Relaxed structures from a DFT study of La on Hf's site in a stack of amorphous HfO2 between W(110) electrodes with 6.2 more O per nm²

They can include metastable forms and reference structures, such as a clean host or a free molecule. Learned potentials proposed many of the starting structures, and made any amorphous part.

A periodic cell (Hf51LaO118W80), relaxed in r2SCAN:
250
Lattice="10.3903 0 0 -0.9665 10.9352 0 -1.0394 0.0606 28.8357" pbc="T T T"
W 0.104 2.026 0.009
W 7.868 2.565 0.012
W 2.514 4.053 0.039
W 7.127 10.826 0.004
W -0.13 4.804 0.293
W 3.98 2.364 2.14
W 6.166 7.148 2.142
W 3.518 7.858 2.14
W 0.842 8.53 2.111
W 8.576 9.195 2.142
W 5.927 9.878 2.125
W 3.247 10.588 2.106
W 1.558 0.319 2.152
W 9.309 0.994 2.206
W 6.629 1.678 2.202
W 1.339 3.02 2.217
W 6.418 4.4 2.193
W 3.753 5.094 2.192
W 1.099 5.815 2.234
W 8.795 6.507 2.205
W 9.051 3.707 2.253
W 5.414 0.676 4.385
W 2.753 1.345 4.418
W 7.84 2.714 4.445
W 5.174 3.408 4.419
W 2.518 4.087 4.419
W -0.152 4.76 4.433
W 7.59 5.451 4.431
W 4.948 6.154 4.395
W 2.289 6.839 4.41
W -0.388 7.51 4.419
W 7.366 8.196 4.406
W 4.694 8.893 4.369
W 2.034 9.566 4.397
W -0.619 10.239 4.41
W 7.118 10.919 4.424
W 0.101 2.026 4.465
W 6.641 1.691 6.623
W 3.953 2.378 6.626
W 3.741 5.099 6.633
W 1.012 5.785 6.601
W 6.155 7.149 6.636
W 3.508 7.875 6.587
W 0.803 8.576 6.604
W 5.917 9.864 6.606
W 3.243 10.576 6.645
W 1.555 0.31 6.727
W 9.314 0.982 6.712
W 1.3 3.057 6.707
W 9.05 3.747 6.738
W 6.396 4.404 6.659
W 8.801 6.458 6.72
W 8.553 9.18 6.682
W 2.171 6.907 8.51
W 5.488 0.676 8.675
W 2.521 4.166 8.77
W 4.931 6.134 8.772
W 7.101 10.897 8.827
W 7.926 2.661 8.871
W 5.306 3.296 8.887
W -0.31 7.386 8.875
W 7.334 8.119 8.914
W 4.765 8.772 8.872
W 2.091 9.641 8.944
W -0.524 10.119 8.889
W 2.975 1.43 8.956
W 0.299 2.048 9.032
W 7.531 5.419 9.003
W -0.094 4.649 9.211
O 3.069 5.983 10.033
O 5.359 10.377 10.15
O 3.533 3.046 10.161
O 5.881 4.87 10.207
O 7.918 9.639 10.236
O 0.655 0.559 10.385
O 8.301 4.055 10.375
O 8.308 1.305 10.479
O 7.918 6.885 10.479
O 3.374 8.724 10.492
O 0.098 6.28 10.74
O 3.161 0.155 10.775
O 0.34 3.207 10.773
Hf 1.757 7.593 11.369
Hf 6.878 2.792 11.609
La 4.06 4.878 11.785
O -0.001 8.621 11.763
Hf 3.882 10.411 11.851
Hf 7.019 10.576 11.909
Hf 0.536 10.576 12.024
O 6.277 0.953 12.11
Hf 9.045 7.19 12.193
O 5.446 9.221 12.49
O 9.884 0.203 12.566
Hf 0.018 2.431 12.613
O 2.325 9.232 12.723
O 2.466 6.375 12.753
O 1.806 1.485 12.938
O 8.365 2.542 12.903
O 7.919 8.842 12.907
O 5.676 3.573 13
O 2.884 3.817 13.427
O 5.179 6.171 13.415
O -0.022 6.492 13.569
O 7.796 6.438 13.705
O 4.237 0.358 13.752
O 0.003 4.03 13.836
Hf 6.171 7.853 13.818
O 0.301 9.867 14.144
Hf 1.676 5.261 14.246
O 7.759 0.133 14.259
Hf 3.227 2.074 14.371
O -0.347 1.454 14.633
Hf 8.747 10.196 14.58
Hf 5.502 4.748 14.811
Hf 2.238 9.749 14.751
Hf 8.102 2.176 14.94
O 7.414 4.098 14.98
Hf 9.131 5.541 14.98
O 4.549 8.692 15.01
O 7.187 8.853 15.345
O 4.697 2.948 15.589
O 3.493 5.476 15.579
O 2.338 0.689 15.709
O 1.961 3.178 15.676
O 2.178 7.976 15.838
Hf 5.599 10.256 15.902
O 0.626 5.593 15.967
O 5.845 6.603 15.951
O -1.068 7.566 16.006
O 6.751 1.354 16.237
O 3.538 10.46 16.438
Hf 0.58 1.844 16.45
O 9.241 2.941 16.468
O -1.541 10.847 16.53
Hf 3.931 7.305 16.656
O 8.251 5.534 16.917
Hf 7.475 7.483 16.986
Hf 0.642 7.368 17.202
Hf 2.83 4.247 17.291
O 0.658 9.497 17.398
Hf 5.489 2.379 17.502
O 6.237 9.246 17.512
Hf 2.993 0.045 17.667
O 4.906 4.409 17.74
O 2.56 6.241 17.786
O 0.843 3.396 17.894
O 3.492 2.075 17.989
Hf 9.235 4.218 18.116
O 7.317 3.232 18.228
O 1.094 0.95 18.35
O -0.033 5.832 18.502
Hf -1.098 10.182 18.485
O 8.719 8.198 18.551
O 4.097 8.408 18.578
O 5.834 0.593 18.654
O 6.553 6.763 18.789
O 8.469 0.073 19.084
O 1.246 7.821 19.19
O 2.55 4.268 19.357
Hf 6.154 4.817 19.381
Hf 5.778 9.755 19.459
O 2.32 10.66 19.589
Hf 7.731 1.885 19.772
Hf 1.448 2.572 19.779
O -0.781 2.657 19.802
O 5.631 2.773 19.829
O 8.152 5.103 19.816
Hf 1.341 5.808 19.978
Hf 2.762 8.559 20.126
Hf 8.142 7.124 20.217
Hf 4.685 1.086 20.43
O -0.602 9.896 20.391
O 6.71 8.57 20.865
O 4.223 9.868 20.888
O 6.875 0.6 21.016
O 3.097 2.215 20.975
O 2.868 6.648 21.036
O -0.347 6.771 21.021
O 0.837 4.109 21.179
O 5.798 5.217 21.253
O 0.843 1.436 21.619
O 7.74 2.947 21.66
O 1.808 9.184 21.875
Hf 0.115 10.252 22.115
Hf -0.618 2.999 22.177
O 7.756 6.863 22.415
O 4.863 1.105 22.498
O 4.14 8.091 22.827
Hf 6.978 4.866 22.87
Hf 6.138 8.134 22.922
Hf 3.485 10.031 22.899
Hf 6.898 1.357 22.967
Hf 2.435 2.285 22.956
Hf 3.343 6.166 23.009
Hf -0.542 6.718 23.002
O 9.132 4.774 23.056
O 2.665 0.232 23.248
O 8.93 1.297 23.203
O -0.921 8.872 23.177
O 5.718 10.137 23.359
O 3.032 4.198 23.452
O 1.427 6.712 23.497
O 5.428 6.141 23.592
O 6.266 3.193 23.711
O 0.607 2.641 23.855
O 0.797 0.101 24.935
O 3.636 10.143 24.927
O 3.018 2.066 24.992
O 6.256 8.173 24.999
O 6.776 1.171 25.125
Hf -0.741 1.416 25.108
O 7.257 5.288 25.141
O -0.851 7.007 25.053
O 3.351 6.364 25.201
O 1.083 8.965 25.165
O 7.831 10.45 25.237
Hf -0.994 9.146 25.272
Hf 1.828 10.957 25.377
O 8.693 3.15 25.471
O 0.957 4.958 25.546
Hf 2.816 4.032 25.622
Hf 5.782 10.13 25.635
O 4.827 4.336 25.738
Hf 1.439 7.015 25.699
Hf 6.517 3.144 25.76
Hf 5.479 6.333 25.802
Hf -1.177 5.075 26.141
O -0.054 1.035 27.318
O 0.063 6.648 27.262
O 4.763 7.66 27.326
O 2.809 0.189 27.377
O 5.245 2.319 27.446
O 2.457 3.003 27.434
O 7.288 4.122 27.392
O 2.117 8.27 27.429
O -0.647 9.13 27.356
O 4.585 10.43 27.404
O 7.004 9.675 27.456
O -0.291 3.8 27.622
W 4.447 0.646 28.733
W 1.71 1.334 28.711
W -1.262 7.502 28.716
W 6.462 8.027 28.705
W 3.733 8.827 28.693
W 1.072 9.534 28.714
W -1.65 10.342 28.702
W 4.112 3.44 28.817
W 6.626 5.439 28.83
W 4.102 6.078 28.787
W 1.453 6.754 28.799

A periodic cell (Hf51LaO118W80), relaxed in r2SCAN:
250
Lattice="10.3903 0 0 -0.9665 10.9352 0 -1.0394 0.0606 28.8357" pbc="T T T"
W 0.187 1.909 0.007
W 7.96 2.448 0.011
W 2.591 3.942 0.026
W 7.742 5.28 0.02
W 7.212 10.704 0.001
W -0.062 4.662 0.262
W 1.652 0.19 2.139
W 4.079 2.236 2.132
W 3.611 7.732 2.136
W 0.936 8.398 2.095
W 8.671 9.064 2.146
W 6.023 9.752 2.121
W 3.344 10.454 2.103
W 9.406 0.861 2.209
W 6.73 1.545 2.193
W 1.432 2.891 2.206
W 6.52 4.271 2.191
W 3.847 4.966 2.182
W 1.187 5.682 2.215
W 8.896 6.378 2.205
W 6.261 7.024 2.152
W 9.149 3.583 2.257
W 5.521 0.518 4.374
W 2.848 1.202 4.405
W 7.945 2.568 4.448
W 5.282 3.253 4.4
W 2.619 3.945 4.4
W 7.694 5.311 4.44
W 5.058 6.004 4.382
W 2.388 6.691 4.394
W -0.283 7.361 4.418
W 7.464 8.057 4.414
W 4.795 8.732 4.391
W 2.127 9.422 4.378
W -0.518 10.085 4.422
W 7.215 10.77 4.427
W 0.199 1.876 4.454
W -0.033 4.618 4.452
W 6.751 1.534 6.619
W 4.07 2.212 6.571
W 6.531 4.253 6.641
W 3.867 4.943 6.586
W 1.165 5.643 6.635
W 3.608 7.711 6.573
W 0.936 8.375 6.599
W 6.013 9.704 6.647
W 3.337 10.428 6.613
W 1.654 0.167 6.719
W 9.402 0.839 6.723
W 1.408 2.883 6.697
W 8.91 6.311 6.72
W 6.271 7.007 6.662
W 8.661 9.046 6.693
W 9.152 3.608 6.757
W 5.512 0.515 8.666
W 2.687 3.912 8.678
W 5.03 6.017 8.695
W 2.396 6.581 8.702
W 5.354 3.173 8.808
W -0.226 7.336 8.822
W 2.141 9.351 8.764
W 7.181 10.708 8.84
W 7.954 2.519 8.913
W 4.739 8.599 8.93
W -0.37 10.01 8.891
W 0.321 1.956 9.01
W 7.443 7.942 9.006
W 3.075 1.183 9.116
W 0.077 4.582 9.125
W 7.655 5.258 9.07
O 1.848 5.156 10.113
O 5.394 10.274 10.121
O 3.74 2.941 10.15
O 5.855 4.703 10.188
O 0.595 0.459 10.35
O 8.323 1.162 10.417
O 7.795 9.45 10.377
O 8.172 3.833 10.501
O 3.248 8.889 10.532
O 7.672 6.707 10.632
O 0.264 3.118 10.701
O -0.113 6.642 10.753
O 3.074 0.597 11.102
Hf 1.527 7.852 11.393
Hf 6.645 2.937 11.617
La 3.867 5.109 11.598
O -0.172 8.913 11.787
Hf 3.747 10.557 11.813
Hf 6.904 10.625 11.899
O 6.176 1.035 12.006
Hf 8.871 7.4 12.168
Hf 0.451 10.806 12.161
O 9.747 0.361 12.584
Hf -0.228 2.583 12.603
O 5.3 9.349 12.552
O 2.302 6.562 12.664
O 2.177 9.42 12.763
O 8.131 2.648 12.928
O 1.574 1.745 13.032
O 5.414 3.712 12.969
O 7.782 9.001 12.999
O 4.995 6.331 13.347
O 2.811 4.054 13.387
O -0.185 6.686 13.521
O 7.632 6.581 13.69
O 4.099 0.541 13.779
O -0.161 4.216 13.768
Hf 6.012 7.983 13.85
Hf 1.529 5.441 14.181
O 0.179 10.069 14.216
O 7.605 0.277 14.317
Hf 3.096 2.274 14.327
O -0.517 1.617 14.642
Hf 8.596 10.345 14.598
Hf 5.309 4.893 14.721
Hf 2.136 9.929 14.793
Hf 8.972 5.696 14.94
Hf 7.939 2.322 14.963
O 7.223 4.236 14.961
O 4.406 8.841 15.065
O 7.034 8.997 15.382
O 1.799 3.345 15.621
O 3.35 5.621 15.556
O 2.245 0.877 15.734
O 4.493 3.144 15.662
O 2.032 8.107 15.827
O 0.468 5.76 15.908
O 5.705 6.74 15.923
O -1.222 7.715 15.966
Hf 5.483 10.394 15.958
O 6.593 1.511 16.253
Hf 0.46 1.991 16.43
O 9.696 0.068 16.547
O 9.123 3.105 16.461
O 3.423 10.607 16.473
Hf 3.779 7.418 16.631
O 8.136 5.664 16.902
Hf 7.342 7.606 16.981
Hf 2.763 4.338 17.234
Hf 0.482 7.498 17.167
O 0.555 9.637 17.373
Hf 5.386 2.535 17.536
O 6.187 9.402 17.567
Hf 2.878 0.19 17.675
O 4.817 4.559 17.787
O 2.381 6.297 17.772
O 0.758 3.546 17.886
O 3.395 2.197 18.036
Hf 9.133 4.355 18.104
O 7.229 3.375 18.243
O 0.999 1.082 18.347
O -0.193 5.993 18.515
O 8.67 8.313 18.493
O 4.007 8.434 18.496
Hf -1.17 10.302 18.465
O 5.796 0.715 18.663
O 6.509 6.884 18.823
O 8.43 0.207 19.123
O 1.183 7.941 19.144
O 2.534 4.353 19.329
Hf 6.053 4.959 19.415
Hf 5.798 9.886 19.505
O 2.275 10.749 19.585
Hf 7.664 2.019 19.768
Hf 1.43 2.68 19.752
O -0.842 2.764 19.805
O 5.57 2.88 19.853
O 8.057 5.198 19.877
Hf 1.325 5.903 19.874
Hf 2.725 8.637 20.058
Hf 8.18 7.227 20.183
Hf 4.649 1.165 20.429
O -0.674 9.919 20.372
O 6.742 8.663 20.874
O 4.201 9.918 20.865
O 6.828 0.688 21.004
O 3.079 2.308 20.969
O 2.836 6.723 20.978
O -0.333 6.855 21.011
O 0.806 4.197 21.134
O 5.656 5.274 21.306
O 0.84 1.482 21.568
O 7.705 3.019 21.672
O 1.795 9.216 21.844
Hf -0.621 3.048 22.125
Hf 0.101 10.279 22.069
O 7.757 6.889 22.394
O 4.835 1.142 22.503
Hf 6.977 4.894 22.833
O 4.152 8.103 22.805
Hf 2.439 2.299 22.935
Hf 3.377 6.162 22.928
Hf 6.151 8.165 22.901
Hf 3.473 10.045 22.871
Hf 6.874 1.398 22.962
O -1.252 4.803 23.04
Hf -0.517 6.734 22.978
O 8.921 1.315 23.146
O 2.649 0.245 23.229
O -0.891 8.892 23.178
O 5.724 10.165 23.333
O 3.059 4.205 23.442
O 1.463 6.71 23.46
O 5.452 6.162 23.609
O 6.274 3.229 23.727
O 0.602 2.645 23.809
O 3.662 10.181 24.9
O 0.819 0.115 24.951
Hf -0.737 1.411 25.023
O 3.034 2.077 24.973
O -0.794 7.009 25.047
O 6.269 8.19 24.979
O 6.832 1.186 25.109
O 7.298 5.283 25.16
O 3.383 6.342 25.168
O 1.13 8.973 25.161
O 7.86 10.442 25.212
Hf -0.946 9.149 25.269
Hf 1.854 10.98 25.362
O 8.738 3.142 25.452
O 0.996 4.937 25.508
Hf 2.861 4.035 25.611
Hf 5.821 10.134 25.607
Hf 1.484 7.007 25.653
Hf 6.573 3.151 25.767
O 4.87 4.33 25.773
Hf 5.523 6.322 25.759
Hf -1.095 5.049 26.13
O 0.146 6.561 27.247
O 4.835 7.556 27.339
O 2.9 0.091 27.369
O 0.045 0.908 27.363
O 5.349 2.244 27.429
O 2.559 2.936 27.422
O 7.406 4.057 27.424
O 2.199 8.166 27.41
O -0.569 9.021 27.352
O 7.09 9.568 27.437
O 4.666 10.331 27.395
O -0.192 3.694 27.591
W 4.529 0.545 28.727
W 1.792 1.212 28.716
W -1.181 7.38 28.7
W 6.556 7.928 28.7
W 3.808 8.721 28.688
W 1.163 9.423 28.706
W -1.579 10.219 28.697
W 4.202 3.333 28.809
W 4.187 5.975 28.806
W 1.538 6.633 28.776

A periodic cell (Hf51LaO118W80), relaxed in r2SCAN:
250
Lattice="10.3903 0 0 -0.9665 10.9352 0 -1.0394 0.0606 28.8357" pbc="T T T"
W 0.098 2.03 0.011
W 7.861 2.568 0.013
W 2.501 4.057 0.038
W 7.12 10.83 0.004
W -0.148 4.804 0.288
W 3.964 2.369 2.141
W 6.151 7.146 2.14
W 3.503 7.859 2.138
W 0.827 8.531 2.112
W 8.563 9.194 2.142
W 5.912 9.879 2.122
W 3.231 10.589 2.105
W 1.542 0.325 2.155
W 9.296 0.994 2.207
W 6.614 1.679 2.199
W 1.32 3.022 2.223
W 6.407 4.404 2.195
W 3.738 5.096 2.194
W 1.084 5.815 2.232
W 8.784 6.508 2.205
W 9.039 3.711 2.257
W 5.394 0.682 4.382
W 2.736 1.345 4.424
W 7.829 2.718 4.449
W 5.16 3.407 4.415
W 2.509 4.093 4.424
W -0.164 4.764 4.447
W 7.578 5.451 4.435
W 4.936 6.155 4.391
W 2.27 6.847 4.411
W -0.397 7.508 4.421
W 7.353 8.192 4.403
W 4.677 8.897 4.362
W 2.015 9.567 4.396
W -0.641 10.239 4.418
W 7.098 10.924 4.418
W 0.085 2.03 4.469
W 6.614 1.681 6.612
W 3.937 2.394 6.63
W 3.73 5.105 6.615
W 1.001 5.786 6.615
W 6.138 7.152 6.641
W 3.493 7.873 6.583
W 0.773 8.564 6.628
W 5.899 9.872 6.591
W 3.2 10.582 6.636
W 1.53 0.32 6.733
W 9.283 0.988 6.718
W 1.286 3.048 6.718
W 6.388 4.411 6.652
W 8.787 6.459 6.745
W 8.532 9.188 6.66
W 9.036 3.738 6.753
W 2.184 6.914 8.502
W 5.439 0.67 8.662
W 2.555 4.185 8.781
W 5.049 6.104 8.822
W 4.673 8.859 8.848
W 7.058 10.873 8.82
W 7.821 2.686 8.885
W 5.241 3.32 8.875
W 7.324 8.102 8.916
W 2.054 9.634 8.941
W -0.602 10.088 8.881
W 2.942 1.444 8.986
W 0.231 2.06 9.012
W 7.573 5.355 8.976
W -0.368 7.375 8.957
W 0.046 4.664 9.187
O 3.082 6.04 10.07
O 5.681 7.607 10.088
O 3.497 3.057 10.202
O 7.913 9.644 10.237
O 5.336 10.393 10.157
O 0.665 0.554 10.344
O 8.203 6.873 10.332
O 8.279 1.296 10.455
O 8.111 4.055 10.454
O 3.314 8.768 10.485
O 3.141 0.148 10.772
O 0.253 3.216 10.761
O 0.206 6.221 10.758
Hf 1.823 7.551 11.391
Hf 6.862 2.733 11.621
La 4.155 4.894 11.745
O 0.043 8.6 11.734
Hf 3.88 10.392 11.861
Hf 7.019 10.56 11.917
Hf 0.53 10.575 12.01
O 6.283 0.905 12.153
Hf 9.118 7.169 12.205
O 9.892 0.197 12.548
O 5.453 9.222 12.513
Hf 0.016 2.436 12.61
O 2.347 9.206 12.743
O 2.554 6.361 12.773
O 1.808 1.484 12.923
O 8.378 2.522 12.917
O 7.942 8.816 12.881
O 5.706 3.576 12.999
O 2.94 3.812 13.381
O 5.242 6.157 13.41
O 0.049 6.5 13.569
O 4.232 0.352 13.745
O 7.858 6.426 13.69
O 0.029 4.035 13.825
Hf 6.208 7.845 13.813
O 0.31 9.861 14.127
Hf 1.735 5.237 14.238
O 7.784 0.118 14.264
Hf 3.241 2.075 14.349
O -0.327 1.448 14.626
Hf 8.765 10.195 14.579
Hf 5.527 4.736 14.814
Hf 2.243 9.746 14.752
Hf 8.121 2.17 14.945
O 7.441 4.095 14.982
Hf 9.178 5.53 14.983
O 4.586 8.678 15.013
O 7.228 8.839 15.341
O 4.721 2.929 15.572
O 1.984 3.184 15.648
O 3.527 5.468 15.569
O 2.35 0.686 15.703
O 2.213 7.974 15.837
O 5.88 6.592 15.945
Hf 5.622 10.245 15.899
O 0.677 5.579 15.962
O -1.029 7.545 16.007
O 6.771 1.342 16.237
Hf 0.609 1.836 16.44
O 3.557 10.458 16.429
O 9.269 2.938 16.46
O -1.517 10.842 16.524
Hf 3.97 7.303 16.651
O 8.284 5.523 16.91
Hf 7.507 7.469 16.982
Hf 0.684 7.355 17.199
Hf 2.837 4.253 17.288
O 0.68 9.487 17.392
Hf 5.5 2.368 17.492
O 6.258 9.231 17.505
Hf 3.012 0.038 17.663
O 4.919 4.398 17.728
O 2.601 6.248 17.775
O 0.87 3.38 17.879
O 3.503 2.07 17.982
Hf 9.259 4.205 18.114
O 7.332 3.222 18.218
O 1.111 0.94 18.345
O 0.007 5.811 18.492
Hf -1.081 10.173 18.481
O 5.845 0.585 18.649
O 8.732 8.188 18.556
O 4.118 8.415 18.583
O 6.566 6.751 18.775
O 8.483 0.065 19.075
O 1.262 7.81 19.192
O 2.55 4.272 19.353
Hf 6.174 4.804 19.368
Hf 5.786 9.748 19.451
O 2.333 10.655 19.585
Hf 7.746 1.877 19.765
Hf 1.461 2.565 19.773
O -0.765 2.654 19.788
O 5.644 2.767 19.822
O 8.173 5.097 19.799
Hf 1.342 5.804 19.998
Hf 2.778 8.553 20.128
Hf 8.139 7.116 20.217
Hf 4.696 1.082 20.426
O -0.587 9.895 20.385
O 6.71 8.561 20.86
O 4.234 9.866 20.888
O 6.887 0.596 21.011
O 3.106 2.211 20.971
O 2.882 6.643 21.039
O -0.346 6.764 21.019
O 0.849 4.101 21.186
O 5.832 5.22 21.24
O 0.85 1.434 21.618
O 7.755 2.941 21.652
O 1.817 9.184 21.871
Hf 0.124 10.252 22.111
Hf -0.61 2.995 22.18
O 7.762 6.865 22.418
O 4.871 1.104 22.493
O 4.143 8.091 22.828
Hf 6.985 4.867 22.871
Hf 6.141 8.133 22.922
Hf 3.492 10.033 22.898
Hf 6.907 1.354 22.963
Hf 2.44 2.287 22.953
Hf 3.345 6.168 23.016
Hf -0.54 6.721 23.003
O 9.137 4.773 23.056
O 2.67 0.233 23.247
O 8.937 1.296 23.206
O -0.915 8.874 23.173
O 5.724 10.136 23.357
O 3.035 4.199 23.45
O 1.428 6.713 23.496
O 5.43 6.138 23.586
O 6.276 3.191 23.706
O 0.613 2.641 23.857
O 0.802 0.104 24.94
O 3.641 10.142 24.926
O 3.024 2.067 24.989
O 6.255 8.172 24.999
O 6.776 1.17 25.123
Hf -0.738 1.415 25.113
O 7.258 5.289 25.141
O -0.85 7.01 25.051
O 3.352 6.365 25.202
O 1.087 8.966 25.164
O 7.833 10.449 25.236
Hf -0.99 9.149 25.271
Hf 1.834 10.958 25.376
O 8.693 3.149 25.473
O 0.956 4.96 25.546
Hf 2.816 4.032 25.624
Hf 5.782 10.13 25.636
O 4.829 4.335 25.732
Hf 1.438 7.016 25.703
Hf 6.518 3.143 25.759
Hf 5.478 6.333 25.806
Hf -1.177 5.077 26.138
O -0.069 1.035 27.318
O 0.054 6.65 27.262
O 4.755 7.664 27.324
O 2.798 0.193 27.374
O 5.237 2.318 27.449
O 2.444 3.004 27.432
O 7.281 4.124 27.395
O 2.107 8.275 27.431
O -0.657 9.13 27.356
O 4.577 10.435 27.405
O 6.994 9.678 27.455
O -0.298 3.802 27.623
W 4.439 0.651 28.733
W 1.7 1.335 28.711
W -1.275 7.506 28.713
W 6.453 8.03 28.705
W 3.724 8.829 28.692
W 1.065 9.54 28.716
W -1.655 10.347 28.703
W 4.097 3.441 28.817
W 6.609 5.441 28.833
W 4.088 6.08 28.784
W 1.442 6.755 28.798

A periodic cell (Hf51LaO118W80), relaxed in r2SCAN:
250
Lattice="10.3903 0 0 -0.9665 10.9352 0 -1.0394 0.0606 28.8357" pbc="T T T"
W 0.098 2.055 0.008
W 7.865 2.589 0.011
W 2.513 4.085 0.034
W 7.122 10.85 0.001
W -0.131 4.836 0.294
W 1.556 0.349 2.143
W 3.98 2.398 2.135
W 6.163 7.177 2.142
W 3.516 7.89 2.142
W 0.839 8.563 2.111
W 8.572 9.227 2.145
W 5.923 9.907 2.125
W 3.246 10.619 2.11
W 9.306 1.028 2.205
W 6.627 1.708 2.199
W 1.34 3.053 2.214
W 6.419 4.436 2.191
W 3.752 5.13 2.189
W 1.099 5.846 2.232
W 8.796 6.545 2.201
W 9.049 3.741 2.251
W 8.074 0.024 4.424
W 5.407 0.713 4.385
W 2.75 1.379 4.414
W 7.84 2.751 4.442
W 5.172 3.442 4.405
W 2.516 4.123 4.417
W -0.151 4.803 4.431
W 7.588 5.487 4.426
W 4.939 6.192 4.397
W 2.279 6.88 4.412
W -0.392 7.545 4.421
W 7.355 8.235 4.408
W 4.685 8.931 4.371
W 2.025 9.604 4.403
W -0.625 10.271 4.407
W 0.102 2.058 4.455
W 6.623 1.74 6.637
W 3.956 2.412 6.613
W 6.405 4.464 6.635
W 3.745 5.142 6.62
W 1.01 5.831 6.619
W 6.141 7.196 6.631
W 3.492 7.917 6.596
W 0.786 8.61 6.624
W 5.891 9.934 6.61
W 1.543 0.357 6.723
W 9.31 1.027 6.709
W 1.295 3.111 6.683
W 9.065 3.787 6.715
W 8.804 6.503 6.717
W 8.545 9.225 6.676
W 3.241 10.612 6.664
W 2.169 6.944 8.53
W 5.447 0.811 8.744
W 2.532 4.125 8.747
W 8.035 0.031 8.819
W 2.836 1.445 8.826
W 7.977 2.75 8.825
W 5.237 3.41 8.828
W 4.893 6.181 8.785
W -0.358 7.403 8.915
W 7.313 8.19 8.863
W 4.748 8.834 8.866
W 2.06 9.645 8.943
W -0.57 10.166 8.893
W 7.52 5.455 8.97
W 0.332 2.071 9.099
W -0.134 4.67 9.237
O 3.048 6.027 10.082
O 5.333 10.428 10.141
O 5.876 5.006 10.185
O 7.923 9.695 10.191
O 8.316 4.133 10.347
O 0.606 0.581 10.437
O 8.083 6.983 10.35
O 8.271 1.342 10.466
O 5.09 2.225 10.544
O 3.376 8.744 10.481
O 0.143 6.239 10.736
O 3.129 0.11 10.754
O 0.298 3.239 10.814
Hf 1.846 7.533 11.403
Hf 6.838 2.666 11.544
La 4.031 4.648 11.7
O 0.064 8.58 11.746
Hf 3.898 10.423 11.86
Hf 7.043 10.507 11.939
Hf 0.545 10.551 12.034
Hf 9.103 7.154 12.189
O 6.396 0.819 12.27
O 5.45 9.153 12.455
O 9.893 0.14 12.593
Hf -0.014 2.387 12.631
O 2.508 6.26 12.739
O 2.388 9.17 12.738
O 1.804 1.46 12.943
O 8.361 2.486 12.924
O 7.936 8.775 12.885
O 5.726 3.55 12.997
O 5.167 6.105 13.33
O 2.92 3.759 13.456
O 0.015 6.464 13.568
O 4.229 0.329 13.748
O 7.818 6.374 13.658
O 0.012 3.994 13.848
Hf 6.158 7.771 13.781
O 0.332 9.821 14.133
O 7.809 0.06 14.308
Hf 1.703 5.207 14.257
Hf 3.218 2.016 14.401
O -0.334 1.409 14.646
Hf 8.77 10.125 14.606
Hf 5.512 4.685 14.734
Hf 2.266 9.69 14.751
Hf 8.104 2.127 14.933
O 7.422 4.059 14.991
Hf 9.14 5.492 14.962
O 4.543 8.645 14.99
O 7.184 8.779 15.32
O 4.697 2.91 15.589
O 3.499 5.435 15.572
O 2.33 0.644 15.725
O 1.957 3.142 15.689
O 2.185 7.924 15.835
O 5.854 6.558 15.901
Hf 5.613 10.201 15.883
O 0.628 5.558 15.966
O -1.058 7.55 15.984
O 6.739 1.303 16.227
O 3.542 10.415 16.431
Hf 0.578 1.805 16.46
O 9.24 2.894 16.476
O -1.529 10.792 16.538
Hf 3.944 7.246 16.636
O 8.275 5.506 16.902
Hf 7.479 7.441 16.961
Hf 0.644 7.329 17.197
Hf 2.837 4.21 17.298
O 0.668 9.456 17.402
Hf 5.496 2.348 17.489
O 6.251 9.206 17.499
Hf 2.034 10.94 17.664
O 4.901 4.374 17.752
O 2.576 6.206 17.785
O 0.842 3.36 17.901
O 3.501 2.036 17.99
Hf 9.239 4.186 18.108
O 7.319 3.202 18.224
O 1.096 0.91 18.36
O -0.021 5.795 18.502
O 8.727 8.154 18.537
Hf -1.094 10.14 18.488
O 4.111 8.388 18.586
O 5.84 0.564 18.655
O 6.554 6.726 18.768
O 8.472 0.039 19.08
O 1.256 7.784 19.188
O 2.548 4.235 19.36
Hf 6.155 4.785 19.376
Hf 5.772 9.719 19.442
O 2.32 10.629 19.591
Hf 7.732 1.851 19.768
Hf 1.444 2.538 19.779
O -0.781 2.629 19.814
O 5.638 2.745 19.835
O 8.157 5.077 19.807
Hf 1.345 5.778 19.979
Hf 2.768 8.535 20.123
Hf 8.141 7.096 20.204
Hf 4.687 1.061 20.425
O -0.609 9.846 20.395
O 6.705 8.539 20.853
O 4.227 9.848 20.89
O 6.878 0.581 21.022
O 3.094 2.185 20.974
O 2.873 6.624 21.038
O -0.347 6.744 21.019
O 0.845 4.082 21.187
O 5.804 5.206 21.247
O 0.839 1.407 21.622
O 7.736 2.936 21.658
O 1.813 9.165 21.875
Hf 0.118 10.231 22.107
Hf -0.624 2.985 22.169
O 7.758 6.851 22.415
O 4.859 1.09 22.497
O 4.142 8.079 22.828
Hf 2.433 2.269 22.95
Hf 6.979 4.856 22.862
Hf 6.141 8.124 22.913
Hf 3.484 10.017 22.897
Hf 6.892 1.351 22.963
Hf 3.343 6.157 23.006
Hf -0.544 6.707 22.998
O 9.134 4.761 23.055
O 8.924 1.292 23.205
O -0.922 8.865 23.18
O 2.661 0.216 23.253
O 3.03 4.187 23.447
O 5.719 10.127 23.359
O 1.427 6.703 23.498
O 5.427 6.132 23.588
O 6.26 3.188 23.709
O 0.606 2.629 23.853
O 3.638 10.129 24.927
O 0.799 0.099 24.959
O 3.02 2.059 24.989
O 6.262 8.166 24.995
O 6.772 1.168 25.126
Hf -0.739 1.415 25.101
O 7.254 5.285 25.137
O -0.853 7 25.052
O 3.352 6.36 25.201
O 1.082 8.959 25.161
O 7.831 10.446 25.232
Hf -0.995 9.143 25.271
Hf 1.832 10.949 25.376
O 8.693 3.148 25.478
Hf 2.816 4.027 25.606
O 0.956 4.958 25.55
Hf 5.78 10.127 25.628
O 4.824 4.335 25.737
Hf 1.44 7.013 25.697
Hf 6.516 3.144 25.756
Hf 5.478 6.335 25.797
Hf -1.182 5.078 26.136
O -0.059 1.056 27.326
O 0.064 6.669 27.264
O 4.765 7.68 27.323
O 2.805 0.215 27.377
O 2.454 3.026 27.433
O 7.277 4.138 27.387
O 2.118 8.295 27.427
O -0.645 9.155 27.36
O 4.582 10.453 27.399
O 5.24 2.335 27.451
O 7.001 9.697 27.456
O -0.295 3.823 27.625
W 4.445 0.668 28.73
W 1.709 1.362 28.711
W -1.259 7.534 28.716
W 6.463 8.056 28.706
W 3.736 8.853 28.689
W 1.077 9.563 28.712
W -1.65 10.371 28.701
W 4.109 3.468 28.813
W 6.628 5.464 28.825
W 4.103 6.107 28.786
W 1.455 6.788 28.801
